Relaxed structures: Fm-3m MgO(100) on P4/nmm LaOF(100)

8 cells of MgO(100) on 3 of LaOF(100), with [011] along [001]; the film is strained by +2.9% and −2.0% in the plane and −0.1% along its normal. The learned potential PET-MAD placed the film on the substrate, for up to three pairs of terminations. DFT then relaxed up to 6 Å on each side of the interface, with the rest of the substrate held and the rest of the film rigid, and the same atoms of each slab alone.

The interface (27 F, 27 La, 72 Mg and 99 O atoms), relaxed in r2SCAN+rVV10:
225
Lattice="0 5.7971 0 -12.1761 0 0 0 0 50.4" pbc="T T F"
O -12.172 0.122 7.511
O -8.114 0.122 7.511
O -4.055 0.122 7.511
La -10.148 1.296 7.6
La -6.089 1.296 7.6
La -2.03 1.296 7.6
F -12.17 2.889 7.583
F -8.111 2.889 7.583
F -4.052 2.889 7.583
La -8.118 4.572 9.44
La -4.059 4.572 9.44
La -0.001 4.572 9.44
O -10.148 0.053 9.509
O -6.09 0.053 9.509
O -2.031 0.053 9.509
F -10.146 2.913 9.531
F -6.088 2.913 9.531
F -2.029 2.913 9.531
La -10.148 1.248 11.596
La -6.09 1.248 11.596
La -2.031 1.248 11.596
F -8.117 2.899 11.563
F -4.058 2.899 11.563
F 0 2.899 11.563
O -8.118 5.788 11.557
O -4.059 5.788 11.557
O 0 5.788 11.557
O -10.147 0 13.599
O -6.088 0 13.599
O -2.029 0 13.599
F -10.147 2.899 13.599
F -6.088 2.899 13.599
F -2.029 2.899 13.599
La -8.117 4.543 13.599
La -4.059 4.543 13.599
La 0 4.543 13.599
O -8.117 0 15.628
O -4.059 0 15.628
O 0 0 15.628
La -10.147 1.254 15.628
La -6.088 1.254 15.628
La -2.029 1.254 15.628
F -8.117 2.899 15.628
F -4.059 2.899 15.628
F 0 2.899 15.628
O -10.147 0 17.657
O -6.088 0 17.657
O -2.029 0 17.657
F -10.147 2.899 17.657
F -6.088 2.899 17.657
F -2.029 2.899 17.657
La -8.117 4.543 17.657
La -4.059 4.543 17.657
La 0 4.543 17.657
La -10.156 1.266 19.641
La -6.079 1.267 19.641
O -8.117 0.02 19.666
O -4.04 0.007 19.703
O -0.018 0.006 19.703
La -2.029 1.259 19.687
F -8.117 2.914 19.674
F -4.027 2.911 19.72
F -0.031 2.911 19.72
F -10.117 2.962 21.628
F -6.118 2.961 21.63
O -10.125 0.015 21.654
O -6.109 0.015 21.655
O -2.027 0.059 21.799
La -12.156 4.61 21.844
La -8.117 4.595 21.755
La -4.076 4.61 21.841
F -2.026 2.941 21.871
La -10.094 1.397 23.528
La -6.137 1.395 23.53
O -4.138 0.192 23.742
La -2.03 1.335 23.711
O -12.091 0.191 23.75
O -8.117 0.152 23.754
F -8.117 2.996 23.843
F -4.267 3.014 23.843
F -11.961 3.017 23.854
Mg -8.125 5.78 25.879
O -9.77 1.519 25.959
O -6.479 1.519 25.962
Mg -8.125 3.026 25.984
Mg -11.343 0.011 26.076
Mg -4.916 0.012 26.095
Mg -11.304 3.017 26.118
Mg -4.951 3.017 26.129
O -9.73 4.409 26.075
O -6.521 4.409 26.08
O -3.434 1.518 26.197
O -0.65 1.518 26.191
O -3.481 4.407 26.319
O -0.601 4.407 26.314
Mg -2.041 3.009 26.42
Mg -2.042 0.006 26.451
O -8.127 0.076 28.139
O -8.127 2.949 28.134
O -11.177 0.075 28.241
O -5.078 0.075 28.245
Mg -9.651 1.505 28.157
Mg -6.605 1.506 28.162
O -11.171 2.951 28.244
O -5.084 2.951 28.249
Mg -9.648 4.42 28.161
Mg -6.609 4.42 28.166
Mg -3.578 1.515 28.328
Mg -0.498 1.515 28.325
O -2.039 0.07 28.397
O -2.039 2.957 28.389
Mg -3.59 4.409 28.36
Mg -0.487 4.41 28.356
Mg -8.128 0.066 30.317
O -9.634 1.513 30.329
O -6.621 1.513 30.329
Mg -8.128 2.96 30.315
O -9.634 4.412 30.321
O -6.62 4.412 30.322
Mg -11.142 0.068 30.356
Mg -5.112 0.068 30.358
Mg -2.038 0.068 30.405
O -3.581 1.514 30.389
O -0.496 1.514 30.388
Mg -11.14 2.959 30.357
Mg -5.114 2.959 30.358
Mg -2.038 2.959 30.403
O -3.582 4.412 30.392
O -0.495 4.412 30.391
O -11.171 0.064 32.455
O -8.127 0.064 32.455
O -5.083 0.064 32.455
O -2.039 0.064 32.455
Mg -9.649 1.514 32.455
Mg -6.605 1.514 32.455
Mg -3.561 1.514 32.455
Mg -0.517 1.514 32.455
O -11.171 2.963 32.455
O -8.127 2.963 32.455
O -5.083 2.963 32.455
O -2.039 2.963 32.455
Mg -9.649 4.412 32.455
Mg -6.605 4.412 32.455
Mg -3.561 4.412 32.455
Mg -0.517 4.412 32.455
Mg -11.171 0.064 34.546
Mg -8.127 0.064 34.546
Mg -5.083 0.064 34.546
Mg -2.039 0.064 34.546
O -9.649 1.514 34.546
O -6.605 1.514 34.546
O -3.561 1.514 34.546
O -0.517 1.514 34.546
Mg -11.171 2.963 34.546
Mg -8.127 2.963 34.546
Mg -5.083 2.963 34.546
Mg -2.039 2.963 34.546
O -9.649 4.412 34.546
O -6.605 4.412 34.546
O -3.561 4.412 34.546
O -0.517 4.412 34.546
O -11.171 0.064 36.637
O -8.127 0.064 36.637
O -5.083 0.064 36.637
O -2.039 0.064 36.637
Mg -9.649 1.514 36.637
Mg -6.605 1.514 36.637
Mg -3.561 1.514 36.637
Mg -0.517 1.514 36.637
O -11.171 2.963 36.637
O -8.127 2.963 36.637
O -5.083 2.963 36.637
O -2.039 2.963 36.637
Mg -9.649 4.412 36.637
Mg -6.605 4.412 36.637
Mg -3.561 4.412 36.637
Mg -0.517 4.412 36.637
Mg -11.173 0.064 38.73
Mg -8.129 0.064 38.73
Mg -5.085 0.064 38.73
Mg -2.041 0.064 38.73
O -9.65 1.513 38.713
O -6.606 1.513 38.713
O -3.562 1.513 38.713
O -0.518 1.513 38.713
Mg -11.173 2.963 38.73
Mg -8.129 2.963 38.73
Mg -5.085 2.963 38.73
Mg -2.041 2.963 38.73
O -9.65 4.412 38.713
O -6.606 4.412 38.713
O -3.562 4.412 38.713
O -0.518 4.412 38.713
O -11.173 0.064 40.8
O -8.129 0.064 40.8
O -5.085 0.064 40.8
O -2.041 0.064 40.8
Mg -9.651 1.514 40.819
Mg -6.607 1.514 40.819
Mg -3.563 1.514 40.819
Mg -0.519 1.514 40.819
O -11.173 2.963 40.8
O -8.129 2.963 40.8
O -5.085 2.963 40.8
O -2.041 2.963 40.8
Mg -9.651 4.412 40.819
Mg -6.607 4.412 40.819
Mg -3.563 4.412 40.819
Mg -0.519 4.412 40.819
Mg -11.173 0.064 42.9
Mg -8.129 0.064 42.9
Mg -5.085 0.064 42.9
Mg -2.041 0.064 42.9
O -9.65 1.514 42.918
O -6.606 1.514 42.918
O -3.562 1.514 42.918
O -0.518 1.514 42.918
Mg -11.173 2.963 42.9
Mg -8.129 2.963 42.9
Mg -5.085 2.963 42.9
Mg -2.041 2.963 42.9
O -9.65 4.412 42.918
O -6.606 4.412 42.918
O -3.562 4.412 42.918
O -0.518 4.412 42.918

The strained slab of Fm-3m MgO(100) alone (72 Mg and 72 O atoms), relaxed in r2SCAN+rVV10:
144
Lattice="0 5.7971 0 -12.1761 0 0 0 0 30.24" pbc="T T F"
O -9.646 1.516 6.723
O -6.602 1.516 6.723
O -3.558 1.516 6.723
O -0.514 1.516 6.723
O -9.646 4.414 6.723
O -6.602 4.414 6.723
O -3.558 4.414 6.723
O -0.514 4.414 6.723
Mg -11.168 0.066 6.764
Mg -8.124 0.066 6.764
Mg -5.08 0.066 6.764
Mg -2.036 0.066 6.764
Mg -11.168 2.965 6.764
Mg -8.124 2.965 6.764
Mg -5.08 2.965 6.764
Mg -2.036 2.965 6.764
O -11.168 0.066 8.844
O -8.124 0.066 8.844
O -5.08 0.066 8.844
O -2.036 0.066 8.844
Mg -9.646 1.516 8.836
Mg -6.602 1.516 8.836
Mg -3.558 1.516 8.836
Mg -0.514 1.516 8.836
O -11.168 2.965 8.844
O -8.124 2.965 8.844
O -5.08 2.965 8.844
O -2.036 2.965 8.844
Mg -9.646 4.414 8.836
Mg -6.602 4.414 8.836
Mg -3.558 4.414 8.836
Mg -0.514 4.414 8.836
Mg -11.168 0.066 10.936
Mg -8.124 0.066 10.936
Mg -5.08 0.066 10.936
Mg -2.036 0.066 10.936
O -9.646 1.516 10.935
O -6.602 1.516 10.935
O -3.558 1.516 10.935
O -0.514 1.516 10.935
Mg -11.168 2.965 10.936
Mg -8.124 2.965 10.936
Mg -5.08 2.965 10.936
Mg -2.036 2.965 10.936
O -9.646 4.414 10.935
O -6.602 4.414 10.935
O -3.558 4.414 10.935
O -0.514 4.414 10.935
O -11.168 0.066 13.029
O -8.124 0.066 13.029
O -5.079 0.066 13.029
O -2.035 0.066 13.029
Mg -9.646 1.516 13.029
Mg -6.601 1.516 13.029
Mg -3.558 1.516 13.029
Mg -0.513 1.516 13.029
O -11.168 2.965 13.029
O -8.124 2.965 13.029
O -5.079 2.965 13.029
O -2.035 2.965 13.029
Mg -9.646 4.414 13.029
Mg -6.601 4.414 13.029
Mg -3.558 4.414 13.029
Mg -0.513 4.414 13.029
Mg -11.168 0.066 15.12
Mg -8.124 0.066 15.12
Mg -5.079 0.066 15.12
Mg -2.035 0.066 15.12
O -9.646 1.516 15.12
O -6.601 1.516 15.12
O -3.558 1.516 15.12
O -0.513 1.516 15.12
Mg -11.168 2.965 15.12
Mg -8.124 2.965 15.12
Mg -5.079 2.965 15.12
Mg -2.035 2.965 15.12
O -9.646 4.414 15.12
O -6.601 4.414 15.12
O -3.558 4.414 15.12
O -0.513 4.414 15.12
O -11.168 0.066 17.211
O -8.124 0.066 17.211
O -5.079 0.066 17.211
O -2.035 0.066 17.211
Mg -9.646 1.516 17.211
Mg -6.601 1.516 17.211
Mg -3.558 1.516 17.211
Mg -0.513 1.516 17.211
O -11.168 2.965 17.211
O -8.124 2.965 17.211
O -5.079 2.965 17.211
O -2.035 2.965 17.211
Mg -9.646 4.414 17.211
Mg -6.601 4.414 17.211
Mg -3.558 4.414 17.211
Mg -0.513 4.414 17.211
Mg -11.17 0.066 19.304
Mg -8.126 0.066 19.304
Mg -5.082 0.066 19.304
Mg -2.038 0.066 19.304
O -9.647 1.515 19.287
O -6.603 1.515 19.287
O -3.559 1.515 19.287
O -0.515 1.515 19.287
Mg -11.17 2.965 19.304
Mg -8.126 2.965 19.304
Mg -5.082 2.965 19.304
Mg -2.038 2.965 19.304
O -9.647 4.414 19.287
O -6.603 4.414 19.287
O -3.559 4.414 19.287
O -0.515 4.414 19.287
O -11.17 0.066 21.375
O -8.126 0.066 21.375
O -5.082 0.066 21.375
O -2.038 0.066 21.375
Mg -9.648 1.516 21.393
Mg -6.604 1.516 21.393
Mg -3.56 1.516 21.393
Mg -0.516 1.516 21.393
O -11.17 2.965 21.375
O -8.126 2.965 21.375
O -5.082 2.965 21.375
O -2.038 2.965 21.375
Mg -9.648 4.414 21.393
Mg -6.604 4.414 21.393
Mg -3.56 4.414 21.393
Mg -0.516 4.414 21.393
Mg -11.17 0.066 23.475
Mg -8.126 0.066 23.475
Mg -5.082 0.066 23.475
Mg -2.038 0.066 23.475
O -9.647 1.516 23.492
O -6.603 1.516 23.492
O -3.559 1.516 23.492
O -0.515 1.516 23.492
Mg -11.17 2.965 23.475
Mg -8.126 2.965 23.475
Mg -5.082 2.965 23.475
Mg -2.038 2.965 23.475
O -9.647 4.414 23.492
O -6.603 4.414 23.492
O -3.559 4.414 23.492
O -0.515 4.414 23.492
